Relaxed structures from a DFT study of Si on Fe's site at the 1/2⟨111⟩ edge dislocation in Fe (Im-3m)

They can include metastable forms and reference structures, such as a clean host or a free molecule. Learned potentials proposed many of the starting structures, and made any amorphous part.

The defect in the dipole's cell (Fe413Si, net moment 943.3 μB), relaxed in RPBE with the first 233 atoms held:
414
Lattice="28.8571 0 0 0.4601 24.302 -2.3368 0 0 7.0104" pbc="T T T"
Fe 10.342 15.411 -1.198
Fe 5.468 15.49 -1.177
Fe 7.91 15.481 -1.188
Fe 5.448 19.534 -1.18
Fe 7.968 19.529 -1.183
Fe 10.491 19.472 -1.189
Fe 13.246 23.34 -1.177
Fe 2.821 23.474 -1.182
Fe 5.424 23.541 -1.181
Fe 8.023 23.536 -1.177
Fe 10.628 23.46 -1.176
Fe 2.915 5.142 -0.064
Fe 28.783 9.1 -0.054
Fe 2.311 9.251 -0.061
Fe 13.74 0.964 -0.013
Fe 0.549 1.071 -0.01
Fe 11.109 1.099 -0.01
Fe 3.186 1.189 -0.013
Fe 5.828 1.248 -0.012
Fe 8.47 1.211 -0.008
Fe 16.495 4.833 -0.001
Fe 19.018 4.776 -0.006
Fe 21.538 4.771 -0.01
Fe 24.061 4.819 -0.016
Fe 13.961 4.927 0.011
Fe 26.592 4.905 -0.027
Fe 0.289 5.014 -0.045
Fe 11.392 5.044 0.03
Fe 5.758 5.228 -0.026
Fe 8.711 5.183 0.043
Fe 14.227 9.005 0.023
Fe 11.831 9.144 0.037
Fe 9.452 9.302 0.034
Fe 4.689 9.391 -0.038
Fe 7.072 9.419 0.002
Fe 11.911 13.28 -0.021
Fe 4.665 13.447 -0.009
Fe 9.506 13.398 -0.017
Fe 7.088 13.461 -0.014
Fe 12.044 17.389 -0.044
Fe 4.634 17.507 -0.006
Fe 7.11 17.518 -0.016
Fe 9.582 17.476 -0.026
Fe 12.287 21.405 -0.013
Fe 4.582 21.529 -0.014
Fe 7.143 21.545 -0.011
Fe 9.708 21.5 -0.01
Fe 3.989 7.301 1.024
Fe 23.175 6.814 1.149
Fe 25.643 6.891 1.134
Fe 28.095 6.998 1.107
Fe 1.65 7.131 1.064
Fe 3.871 11.389 1.146
Fe 11.15 15.378 1.134
Fe 8.722 15.464 1.146
Fe 11.333 19.443 1.145
Fe 18.134 2.784 1.157
Fe 20.696 2.759 1.159
Fe 23.259 2.795 1.161
Fe 15.561 2.864 1.159
Fe 25.834 2.881 1.157
Fe 12.964 2.98 1.162
Fe 28.434 2.996 1.153
Fe 2.218 3.128 1.152
Fe 10.323 3.118 1.163
Fe 4.911 3.227 1.159
Fe 7.631 3.224 1.157
Fe 18.226 6.809 1.169
Fe 20.7 6.785 1.16
Fe 15.76 6.883 1.184
Fe 13.311 6.99 1.209
Fe 6.277 7.383 1.156
Fe 13.477 11.117 1.171
Fe 11.085 11.263 1.173
Fe 6.279 11.443 1.156
Fe 8.687 11.389 1.167
Fe 3.842 15.461 1.167
Fe 6.282 15.494 1.156
Fe 3.766 19.508 1.161
Fe 6.288 19.538 1.156
Fe 8.808 19.515 1.152
Fe 14.122 23.295 1.16
Fe 1.079 23.402 1.155
Fe 11.499 23.423 1.161
Fe 3.69 23.502 1.155
Fe 6.29 23.548 1.157
Fe 8.89 23.518 1.16
Fe 10.902 7.126 1.251
Fe 8.564 7.299 1.29
Fe 14.614 0.921 2.323
Fe 27.654 0.986 2.328
Fe 1.427 1.114 2.326
Fe 11.988 1.054 2.325
Fe 4.066 1.218 2.324
Fe 6.708 1.246 2.328
Fe 9.35 1.18 2.329
Fe 17.337 4.809 2.334
Fe 19.858 4.768 2.329
Fe 22.378 4.782 2.325
Fe 24.903 4.844 2.318
Fe 14.808 4.893 2.343
Fe 27.439 4.939 2.305
Fe 1.152 5.053 2.284
Fe 3.833 5.187 2.271
Fe 6.786 5.226 2.34
Fe 0.723 9.148 2.278
Fe 3.103 9.303 2.28
Fe 5.483 9.419 2.311
Fe 12.71 13.235 2.315
Fe 3.054 13.396 2.331
Fe 7.895 13.448 2.322
Fe 10.309 13.363 2.319
Fe 5.472 13.461 2.327
Fe 5.46 17.516 2.328
Fe 7.935 17.51 2.319
Fe 10.404 17.451 2.306
Fe 13.153 21.365 2.323
Fe 2.87 21.486 2.324
Fe 5.436 21.541 2.324
Fe 7.997 21.536 2.327
Fe 10.565 21.472 2.327
Fe 12.255 5.003 2.36
Fe 9.629 5.136 2.378
Fe 15.03 8.964 2.354
Fe 12.627 9.095 2.37
Fe 10.243 9.249 2.376
Fe 7.866 9.39 2.351
Fe 28.905 7.039 3.431
Fe 2.44 7.182 3.382
Fe 4.756 7.35 3.377
Fe 16.42 2.832 3.494
Fe 18.988 2.769 3.494
Fe 21.55 2.764 3.497
Fe 24.116 2.819 3.496
Fe 13.833 2.939 3.498
Fe 26.697 2.917 3.492
Fe 0.451 3.039 3.488
Fe 11.209 3.071 3.5
Fe 3.111 3.171 3.49
Fe 5.817 3.244 3.495
Fe 8.532 3.199 3.496
Fe 19.05 6.795 3.502
Fe 21.525 6.789 3.493
Fe 23.999 6.835 3.481
Fe 16.581 6.854 3.515
Fe 26.463 6.924 3.462
Fe 14.125 6.951 3.536
Fe 11.882 11.214 3.51
Fe 2.27 11.309 3.478
Fe 4.673 11.418 3.485
Fe 7.082 11.437 3.497
Fe 9.487 11.352 3.507
Fe 11.955 15.34 3.467
Fe 9.533 15.44 3.479
Fe 4.654 15.479 3.5
Fe 7.096 15.491 3.49
Fe 12.178 19.412 3.478
Fe 4.607 19.524 3.496
Fe 7.127 19.537 3.492
Fe 9.649 19.496 3.487
Fe 1.951 23.44 3.492
Fe 12.372 23.383 3.498
Fe 4.557 23.525 3.493
Fe 7.157 23.547 3.496
Fe 9.758 23.492 3.498
Fe 11.698 7.077 3.571
Fe 9.333 7.237 3.621
Fe 7.034 7.377 3.561
Fe 28.29 4.976 4.635
Fe 2.024 5.096 4.615
Fe 4.773 5.219 4.62
Fe 1.518 9.198 4.612
Fe 3.895 9.351 4.624
Fe 11.225 17.422 4.637
Fe 15.487 0.881 4.66
Fe 12.864 1.009 4.661
Fe 28.53 1.028 4.664
Fe 10.23 1.141 4.664
Fe 2.307 1.154 4.661
Fe 4.947 1.239 4.66
Fe 7.589 1.234 4.666
Fe 18.177 4.79 4.668
Fe 20.698 4.767 4.664
Fe 23.219 4.798 4.66
Fe 15.652 4.861 4.676
Fe 25.747 4.873 4.651
Fe 13.11 4.964 4.69
Fe 10.52 5.088 4.71
Fe 7.771 5.216 4.704
Fe 15.835 8.926 4.686
Fe 13.426 9.048 4.701
Fe 11.036 9.196 4.713
Fe 6.278 9.429 4.661
Fe 8.66 9.35 4.698
Fe 11.11 13.323 4.654
Fe 3.859 13.425 4.666
Fe 8.701 13.426 4.658
Fe 6.28 13.466 4.662
Fe 3.81 17.491 4.672
Fe 6.285 17.52 4.662
Fe 8.759 17.496 4.652
Fe 11.425 21.441 4.663
Fe 3.726 21.51 4.661
Fe 6.29 21.546 4.662
Fe 8.852 21.521 4.665
Fe 3.219 7.24 5.703
Fe 17.278 2.805 5.83
Fe 19.842 2.76 5.832
Fe 22.404 2.776 5.834
Fe 24.974 2.848 5.832
Fe 14.699 2.899 5.833
Fe 12.089 3.024 5.836
Fe 27.563 2.955 5.827
Fe 1.332 3.083 5.825
Fe 4.009 3.205 5.829
Fe 6.725 3.243 5.831
Fe 9.43 3.163 5.835
Fe 17.403 6.829 5.847
Fe 19.875 6.787 5.836
Fe 22.351 6.799 5.826
Fe 24.822 6.861 5.813
Fe 27.28 6.96 5.791
Fe 0.853 7.084 5.754
Fe 5.519 7.377 5.761
Fe 12.679 11.165 5.846
Fe 10.287 11.309 5.845
Fe 3.07 11.352 5.816
Fe 5.476 11.437 5.826
Fe 7.885 11.418 5.837
Fe 14.941 6.915 5.864
Fe 12.502 7.032 5.894
Fe 10.112 7.178 5.942
Fe 7.797 7.349 5.946
Fe 19.927 14.908 -1.213
Fe 22.308 14.891 -1.164
Fe 17.549 15.025 -1.236
Fe 15.165 15.169 -1.228
Fe 0.613 15.336 -1.153
Fe 12.762 15.301 -1.212
Fe 3.033 15.437 -1.166
Fe 18.206 19.143 -1.238
Fe 21.07 19.06 -1.192
Fe 15.574 19.264 -1.22
Fe 0.391 19.403 -1.164
Fe 13.02 19.376 -1.201
Fe 2.925 19.489 -1.174
Fe 21.145 23.046 -1.179
Fe 18.502 23.104 -1.177
Fe 23.781 23.098 -1.172
Fe 15.868 23.214 -1.178
Fe 26.424 23.227 -1.18
Fe 29.058 23.361 -1.182
Fe 24.688 15.04 -1.135
Fe 27.07 15.201 -1.137
Fe 24.027 19.136 -1.138
Fe 26.686 19.29 -1.147
Fe 19.229 16.981 -0.147
Fe 16.897 17.142 -0.112
Fe 14.492 17.274 -0.071
Fe 16.356 0.848 -0.012
Fe 18.961 0.769 -0.012
Fe 21.558 0.758 -0.007
Fe 24.158 0.825 -0.004
Fe 26.775 0.94 -0.007
Fe 19.073 8.826 -0.003
Fe 21.515 8.814 -0.014
Fe 16.643 8.897 0.007
Fe 23.954 8.864 -0.026
Fe 26.379 8.966 -0.039
Fe 19.103 12.9 -0.026
Fe 21.511 12.865 -0.014
Fe 23.922 12.938 -0.005
Fe 16.702 13.009 -0.032
Fe 14.309 13.145 -0.027
Fe 26.318 13.082 0.002
Fe 28.71 13.231 -0.001
Fe 2.253 13.361 -0.005
Fe 21.509 16.918 0.013
Fe 28.57 17.347 0.031
Fe 2.167 17.446 0.008
Fe 20.222 21.063 -0.01
Fe 22.935 21.061 -0.004
Fe 17.525 21.158 -0.018
Fe 25.629 21.211 -0.011
Fe 14.884 21.285 -0.019
Fe 28.27 21.35 -0.01
Fe 2.009 21.459 -0.013
Fe 23.795 17.035 0.134
Fe 26.149 17.217 0.065
Fe 23.127 10.874 1.149
Fe 25.539 10.978 1.146
Fe 27.937 11.116 1.143
Fe 1.473 11.263 1.14
Fe 20.725 14.88 1.146
Fe 18.341 14.978 1.106
Fe 15.962 15.124 1.105
Fe 13.564 15.258 1.119
Fe 19.128 19.103 1.095
Fe 16.441 19.226 1.109
Fe 13.868 19.34 1.129
Fe 20.703 10.839 1.155
Fe 18.283 10.886 1.158
Fe 15.875 10.988 1.164
Fe 23.106 14.931 1.177
Fe 25.484 15.098 1.205
Fe 27.868 15.251 1.195
Fe 1.418 15.374 1.179
Fe 22.091 19.037 1.184
Fe 24.942 19.2 1.199
Fe 27.547 19.331 1.182
Fe 1.238 19.436 1.168
Fe 19.383 23.073 1.158
Fe 22.023 23.051 1.163
Fe 24.662 23.136 1.164
Fe 16.747 23.171 1.158
Fe 27.304 23.274 1.155
Fe 20.027 16.96 2.21
Fe 17.707 17.1 2.209
Fe 17.225 0.817 2.325
Fe 19.827 0.756 2.326
Fe 22.423 0.772 2.331
Fe 25.029 0.859 2.332
Fe 19.887 8.816 2.329
Fe 22.329 8.824 2.318
Fe 17.451 8.868 2.34
Fe 24.765 8.895 2.307
Fe 27.183 9.007 2.292
Fe 19.903 12.875 2.314
Fe 22.315 12.876 2.324
Fe 17.501 12.969 2.306
Fe 24.72 12.99 2.337
Fe 15.106 13.099 2.307
Fe 27.114 13.134 2.339
Fe 0.651 13.278 2.335
Fe 15.301 17.234 2.253
Fe 12.866 17.352 2.286
Fe 2.989 17.471 2.339
Fe 21.122 21.034 2.326
Fe 18.415 21.116 2.322
Fe 23.836 21.102 2.333
Fe 15.757 21.244 2.317
Fe 26.516 21.26 2.327
Fe 29.14 21.39 2.326
Si 22.297 16.872 2.421
Fe 24.568 17.124 2.444
Fe 26.942 17.264 2.39
Fe 0.531 17.384 2.358
Fe 19.13 14.941 3.448
Fe 16.755 15.077 3.437
Fe 17.3 19.187 3.443
Fe 21.511 10.842 3.49
Fe 16.676 10.95 3.499
Fe 19.088 10.864 3.495
Fe 23.932 10.903 3.484
Fe 26.339 11.022 3.482
Fe 14.276 11.073 3.505
Fe 28.735 11.165 3.478
Fe 21.507 14.867 3.495
Fe 23.885 14.999 3.521
Fe 14.365 15.215 3.451
Fe 26.272 15.15 3.541
Fe 28.667 15.295 3.525
Fe 2.225 15.408 3.512
Fe 20.005 19.089 3.471
Fe 23.087 19.054 3.526
Fe 14.718 19.303 3.46
Fe 25.819 19.25 3.533
Fe 28.398 19.368 3.514
Fe 2.081 19.464 3.502
Fe 17.625 23.134 3.495
Fe 20.265 23.054 3.493
Fe 22.901 23.068 3.5
Fe 25.543 23.181 3.497
Fe 14.992 23.255 3.497
Fe 28.182 23.317 3.491
Fe 18.465 17.039 4.534
Fe 25.573 8.928 4.639
Fe 27.984 9.051 4.624
Fe 18.3 12.932 4.644
Fe 15.904 13.053 4.642
Fe 13.511 13.191 4.649
Fe 20.77 16.922 4.569
Fe 16.105 17.189 4.575
Fe 13.68 17.314 4.614
Fe 18.094 0.79 4.662
Fe 20.693 0.752 4.665
Fe 23.29 0.795 4.669
Fe 25.902 0.899 4.668
Fe 18.262 8.845 4.673
Fe 20.701 8.81 4.663
Fe 23.143 8.841 4.651
Fe 20.705 12.862 4.656
Fe 23.119 12.908 4.663
Fe 25.517 13.036 4.672
Fe 27.912 13.182 4.674
Fe 1.451 13.321 4.67
Fe 27.759 17.308 4.713
Fe 1.347 17.416 4.688
Fe 22.04 21.041 4.658
Fe 19.312 21.095 4.668
Fe 16.635 21.202 4.657
Fe 24.736 21.156 4.664
Fe 14.013 21.327 4.657
Fe 27.395 21.307 4.664
Fe 1.147 21.426 4.662
Fe 23.042 16.963 4.8
Fe 25.361 17.164 4.76
Fe 19.894 10.845 5.832
Fe 17.479 10.915 5.834
Fe 22.319 10.852 5.824
Fe 24.738 10.935 5.818
Fe 15.075 11.029 5.84
Fe 27.139 11.067 5.817
Fe 0.675 11.214 5.814

The defect in the dipole's cell (Fe413Si, net moment 942.7 μB), relaxed in RPBE with the first 236 atoms held:
414
Lattice="28.8571 0 0 0.4601 24.302 -2.3368 0 0 7.0104" pbc="T T T"
Fe 0.606 15.337 -1.153
Fe 3.03 15.437 -1.166
Fe 10.342 15.411 -1.198
Fe 5.468 15.49 -1.177
Fe 7.91 15.481 -1.188
Fe 2.925 19.487 -1.174
Fe 5.448 19.534 -1.18
Fe 7.968 19.529 -1.183
Fe 29.063 23.362 -1.181
Fe 2.821 23.474 -1.182
Fe 5.424 23.541 -1.181
Fe 8.023 23.536 -1.177
Fe 10.628 23.46 -1.176
Fe 2.915 5.142 -0.064
Fe 28.783 9.1 -0.054
Fe 2.311 9.251 -0.061
Fe 0.549 1.071 -0.01
Fe 11.109 1.099 -0.01
Fe 3.186 1.189 -0.013
Fe 5.828 1.248 -0.012
Fe 8.47 1.211 -0.008
Fe 16.495 4.833 -0.001
Fe 19.018 4.776 -0.006
Fe 21.538 4.771 -0.01
Fe 24.061 4.819 -0.016
Fe 13.961 4.927 0.011
Fe 26.592 4.905 -0.027
Fe 0.289 5.014 -0.045
Fe 11.392 5.044 0.03
Fe 5.758 5.228 -0.026
Fe 8.711 5.183 0.043
Fe 19.075 8.824 -0.002
Fe 21.517 8.815 -0.012
Fe 16.642 8.893 0.009
Fe 23.954 8.869 -0.023
Fe 14.227 9.005 0.023
Fe 26.378 8.969 -0.037
Fe 11.831 9.144 0.037
Fe 9.452 9.302 0.034
Fe 4.689 9.391 -0.038
Fe 7.072 9.419 0.002
Fe 28.705 13.234 0.001
Fe 11.911 13.28 -0.021
Fe 2.25 13.361 -0.005
Fe 4.665 13.447 -0.009
Fe 9.506 13.398 -0.017
Fe 7.088 13.461 -0.014
Fe 2.163 17.444 0.007
Fe 4.634 17.507 -0.006
Fe 7.11 17.518 -0.016
Fe 9.582 17.476 -0.026
Fe 2.012 21.458 -0.012
Fe 4.582 21.529 -0.014
Fe 7.143 21.545 -0.011
Fe 9.708 21.5 -0.01
Fe 3.989 7.301 1.024
Fe 23.175 6.814 1.149
Fe 25.643 6.891 1.134
Fe 28.095 6.998 1.107
Fe 1.65 7.131 1.064
Fe 27.935 11.119 1.145
Fe 1.472 11.263 1.141
Fe 3.871 11.389 1.146
Fe 8.722 15.464 1.146
Fe 25.834 2.881 1.157
Fe 12.964 2.98 1.162
Fe 28.434 2.996 1.153
Fe 2.218 3.128 1.152
Fe 10.323 3.118 1.163
Fe 4.911 3.227 1.159
Fe 7.631 3.224 1.157
Fe 18.226 6.809 1.169
Fe 20.7 6.785 1.16
Fe 15.76 6.883 1.184
Fe 13.311 6.99 1.209
Fe 6.277 7.383 1.156
Fe 13.477 11.117 1.171
Fe 11.085 11.263 1.173
Fe 6.279 11.443 1.156
Fe 8.687 11.389 1.167
Fe 1.412 15.374 1.179
Fe 3.842 15.461 1.167
Fe 6.282 15.494 1.156
Fe 1.239 19.433 1.169
Fe 3.766 19.508 1.161
Fe 6.288 19.538 1.156
Fe 8.808 19.515 1.152
Fe 1.079 23.402 1.155
Fe 3.69 23.502 1.155
Fe 6.29 23.548 1.157
Fe 8.89 23.518 1.16
Fe 10.902 7.126 1.251
Fe 8.564 7.299 1.29
Fe 27.654 0.986 2.328
Fe 1.427 1.114 2.326
Fe 4.066 1.218 2.324
Fe 6.708 1.246 2.328
Fe 9.35 1.18 2.329
Fe 17.337 4.809 2.334
Fe 19.858 4.768 2.329
Fe 22.378 4.782 2.325
Fe 24.903 4.844 2.318
Fe 14.808 4.893 2.343
Fe 27.439 4.939 2.305
Fe 1.152 5.053 2.284
Fe 3.833 5.187 2.271
Fe 6.786 5.226 2.34
Fe 19.888 8.814 2.332
Fe 22.33 8.826 2.321
Fe 17.452 8.864 2.342
Fe 24.764 8.898 2.31
Fe 27.182 9.01 2.294
Fe 0.723 9.148 2.278
Fe 3.103 9.303 2.28
Fe 5.483 9.419 2.311
Fe 0.647 13.279 2.336
Fe 3.054 13.396 2.331
Fe 7.895 13.448 2.322
Fe 10.309 13.363 2.319
Fe 5.472 13.461 2.327
Fe 2.986 17.47 2.34
Fe 5.46 17.516 2.328
Fe 7.935 17.51 2.319
Fe 2.87 21.486 2.324
Fe 5.436 21.541 2.324
Fe 7.997 21.536 2.327
Fe 12.255 5.003 2.36
Fe 9.629 5.136 2.378
Fe 15.03 8.964 2.354
Fe 12.627 9.095 2.37
Fe 10.243 9.249 2.376
Fe 7.866 9.39 2.351
Fe 28.905 7.039 3.431
Fe 2.44 7.182 3.382
Fe 4.756 7.35 3.377
Fe 13.833 2.939 3.498
Fe 26.697 2.917 3.492
Fe 0.451 3.039 3.488
Fe 11.209 3.071 3.5
Fe 3.111 3.171 3.49
Fe 5.817 3.244 3.495
Fe 8.532 3.199 3.496
Fe 19.05 6.795 3.502
Fe 21.525 6.789 3.493
Fe 23.999 6.835 3.481
Fe 16.581 6.854 3.515
Fe 26.463 6.924 3.462
Fe 14.125 6.951 3.536
Fe 26.337 11.027 3.485
Fe 11.882 11.214 3.51
Fe 28.733 11.167 3.479
Fe 2.27 11.309 3.478
Fe 4.673 11.418 3.485
Fe 7.082 11.437 3.497
Fe 9.487 11.352 3.507
Fe 2.22 15.408 3.512
Fe 9.533 15.44 3.479
Fe 4.654 15.479 3.5
Fe 7.096 15.491 3.49
Fe 2.083 19.462 3.503
Fe 4.607 19.524 3.496
Fe 7.127 19.537 3.492
Fe 9.649 19.496 3.487
Fe 1.951 23.44 3.492
Fe 4.557 23.525 3.493
Fe 7.157 23.547 3.496
Fe 9.758 23.492 3.498
Fe 11.698 7.077 3.571
Fe 9.333 7.237 3.621
Fe 7.034 7.377 3.561
Fe 28.29 4.976 4.635
Fe 2.024 5.096 4.615
Fe 4.773 5.219 4.62
Fe 25.572 8.932 4.641
Fe 27.984 9.053 4.625
Fe 1.518 9.198 4.612
Fe 3.895 9.351 4.624
Fe 28.53 1.028 4.664
Fe 10.23 1.141 4.664
Fe 2.307 1.154 4.661
Fe 4.947 1.239 4.66
Fe 7.589 1.234 4.666
Fe 18.177 4.79 4.668
Fe 20.698 4.767 4.664
Fe 23.219 4.798 4.66
Fe 15.652 4.861 4.676
Fe 25.747 4.873 4.651
Fe 13.11 4.964 4.69
Fe 10.52 5.088 4.71
Fe 7.771 5.216 4.704
Fe 18.263 8.841 4.675
Fe 20.703 8.811 4.664
Fe 23.143 8.844 4.654
Fe 15.835 8.926 4.686
Fe 13.426 9.048 4.701
Fe 11.036 9.196 4.713
Fe 6.278 9.429 4.661
Fe 8.66 9.35 4.698
Fe 1.448 13.322 4.671
Fe 11.11 13.323 4.654
Fe 3.859 13.425 4.666
Fe 8.701 13.426 4.658
Fe 6.28 13.466 4.662
Fe 1.342 17.415 4.688
Fe 3.81 17.491 4.672
Fe 6.285 17.52 4.662
Fe 8.759 17.496 4.652
Fe 1.152 21.425 4.664
Fe 3.726 21.51 4.661
Fe 6.29 21.546 4.662
Fe 8.852 21.521 4.665
Fe 3.219 7.24 5.703
Fe 12.089 3.024 5.836
Fe 27.563 2.955 5.827
Fe 1.332 3.083 5.825
Fe 4.009 3.205 5.829
Fe 6.725 3.243 5.831
Fe 9.43 3.163 5.835
Fe 17.403 6.829 5.847
Fe 19.875 6.787 5.836
Fe 22.351 6.799 5.826
Fe 24.822 6.861 5.813
Fe 27.28 6.96 5.791
Fe 0.853 7.084 5.754
Fe 5.519 7.377 5.761
Fe 27.137 11.072 5.82
Fe 0.674 11.216 5.814
Fe 12.679 11.165 5.846
Fe 10.287 11.309 5.845
Fe 3.07 11.352 5.816
Fe 5.476 11.437 5.826
Fe 7.885 11.418 5.837
Fe 14.941 6.915 5.864
Fe 12.502 7.032 5.894
Fe 10.112 7.178 5.942
Fe 7.797 7.349 5.946
Fe 19.922 14.917 -1.212
Fe 22.299 14.918 -1.168
Fe 17.54 15.015 -1.227
Fe 15.156 15.161 -1.223
Fe 12.758 15.297 -1.209
Fe 18.222 19.131 -1.23
Fe 21.144 19.083 -1.22
Fe 15.573 19.261 -1.212
Fe 0.394 19.402 -1.164
Fe 13.015 19.377 -1.198
Fe 10.488 19.471 -1.189
Fe 21.154 23.049 -1.165
Fe 18.511 23.088 -1.171
Fe 23.798 23.111 -1.175
Fe 15.872 23.211 -1.17
Fe 26.434 23.232 -1.18
Fe 13.243 23.343 -1.173
Fe 24.681 15.045 -1.142
Fe 27.063 15.202 -1.141
Fe 24.057 19.149 -1.138
Fe 26.697 19.29 -1.15
Fe 19.2 16.972 -0.133
Fe 16.876 17.133 -0.11
Fe 14.481 17.271 -0.067
Fe 16.358 0.845 -0.009
Fe 18.963 0.763 -0.006
Fe 21.559 0.757 -0.002
Fe 24.162 0.828 -0.004
Fe 26.778 0.943 -0.008
Fe 13.739 0.967 -0.01
Fe 19.102 12.9 -0.023
Fe 21.509 12.876 -0.015
Fe 23.915 12.95 -0.005
Fe 16.701 13.003 -0.027
Fe 14.307 13.139 -0.024
Fe 26.312 13.086 0.002
Fe 21.484 16.948 0.011
Fe 28.566 17.346 0.028
Fe 12.041 17.387 -0.041
Fe 17.542 21.138 0.004
Fe 20.248 21.05 0.012
Fe 22.97 21.095 -0.018
Fe 25.649 21.218 -0.01
Fe 14.886 21.283 -0.011
Fe 12.282 21.407 -0.012
Fe 28.277 21.351 -0.008
Fe 23.787 17.046 0.096
Fe 26.144 17.216 0.059
Fe 25.536 10.981 1.149
Fe 20.711 14.9 1.147
Fe 18.335 14.976 1.116
Fe 15.954 15.114 1.111
Fe 13.56 15.255 1.123
Fe 11.15 15.377 1.136
Fe 19.169 19.077 1.117
Fe 22.253 19.075 1.14
Fe 16.437 19.217 1.116
Fe 13.863 19.34 1.133
Fe 11.329 19.443 1.145
Fe 18.134 2.783 1.16
Fe 20.695 2.754 1.163
Fe 23.258 2.792 1.164
Fe 15.561 2.865 1.161
Fe 20.704 10.844 1.156
Fe 18.285 10.885 1.161
Fe 23.125 10.881 1.152
Fe 15.876 10.984 1.166
Fe 23.096 14.945 1.177
Fe 25.475 15.098 1.198
Fe 27.862 15.25 1.192
Fe 24.965 19.202 1.194
Fe 27.553 19.33 1.182
Fe 22.019 23.032 1.181
Fe 19.382 23.056 1.173
Fe 24.671 23.144 1.162
Fe 16.752 23.164 1.166
Fe 14.118 23.298 1.164
Fe 27.311 23.277 1.155
Fe 11.497 23.425 1.162
Fe 17.656 17.081 2.21
Fe 19.825 0.748 2.334
Fe 17.225 0.815 2.331
Fe 22.422 0.767 2.338
Fe 14.612 0.925 2.328
Fe 25.032 0.862 2.332
Fe 11.986 1.056 2.327
Fe 19.905 12.883 2.317
Fe 22.312 12.89 2.327
Fe 17.502 12.964 2.31
Fe 24.716 12.99 2.335
Fe 15.106 13.093 2.311
Fe 27.11 13.135 2.339
Fe 12.711 13.234 2.315
Fe 19.982 17.001 2.251
Fe 15.283 17.227 2.258
Fe 10.403 17.45 2.307
Fe 12.855 17.351 2.288
Fe 23.86 21.119 2.325
Fe 15.764 21.238 2.327
Fe 26.531 21.266 2.328
Fe 13.144 21.368 2.324
Fe 29.145 21.389 2.328
Fe 10.563 21.473 2.327
Fe 22.274 16.935 2.396
Fe 24.571 17.111 2.423
Fe 26.95 17.262 2.383
Fe 0.527 17.382 2.357
Fe 21.135 20.976 2.362
Fe 18.435 21.081 2.356
Fe 16.746 15.064 3.446
Fe 16.42 2.834 3.498
Fe 18.989 2.767 3.497
Fe 21.548 2.76 3.5
Fe 24.114 2.816 3.499
Fe 21.511 10.848 3.492
Fe 16.678 10.946 3.501
Fe 19.09 10.864 3.496
Fe 23.93 10.908 3.488
Fe 14.276 11.07 3.506
Fe 19.127 14.944 3.453
Fe 21.505 14.905 3.499
Fe 23.892 14.99 3.526
Fe 14.359 15.208 3.455
Fe 26.269 15.152 3.535
Fe 11.955 15.339 3.469
Fe 28.663 15.294 3.525
Fe 23.169 19.094 3.527
Fe 17.263 19.163 3.46
Fe 25.843 19.248 3.529
Fe 14.706 19.301 3.466
Fe 12.17 19.411 3.479
Fe 28.405 19.367 3.514
Fe 20.275 23.036 3.504
Fe 17.63 23.123 3.5
Fe 22.914 23.074 3.504
Fe 25.554 23.187 3.495
Fe 14.993 23.254 3.501
Fe 28.187 23.319 3.492
Fe 12.369 23.385 3.499
Si 19.833 19.051 3.554
Fe 18.421 17.016 4.538
Fe 18.302 12.929 4.648
Fe 15.903 13.045 4.647
Fe 20.734 16.986 4.597
Fe 16.076 17.176 4.582
Fe 13.667 17.312 4.617
Fe 11.222 17.42 4.639
Fe 20.692 0.745 4.67
Fe 18.094 0.785 4.668
Fe 23.292 0.796 4.671
Fe 15.485 0.884 4.665
Fe 25.904 0.901 4.667
Fe 12.863 1.011 4.663
Fe 20.706 12.875 4.655
Fe 23.113 12.916 4.667
Fe 25.514 13.037 4.674
Fe 13.509 13.187 4.651
Fe 27.908 13.185 4.675
Fe 25.35 17.168 4.746
Fe 27.754 17.306 4.71
Fe 19.329 21.087 4.698
Fe 22.074 21.074 4.666
Fe 16.637 21.196 4.672
Fe 24.759 21.167 4.663
Fe 14.011 21.328 4.662
Fe 27.407 21.309 4.665
Fe 11.422 21.442 4.663
Fe 23.016 16.986 4.771
Fe 17.278 2.805 5.833
Fe 19.843 2.757 5.835
Fe 22.403 2.773 5.837
Fe 24.973 2.846 5.834
Fe 14.699 2.901 5.836
Fe 19.897 10.849 5.831
Fe 17.48 10.912 5.836
Fe 22.318 10.86 5.827
Fe 24.734 10.943 5.823
Fe 15.075 11.026 5.841
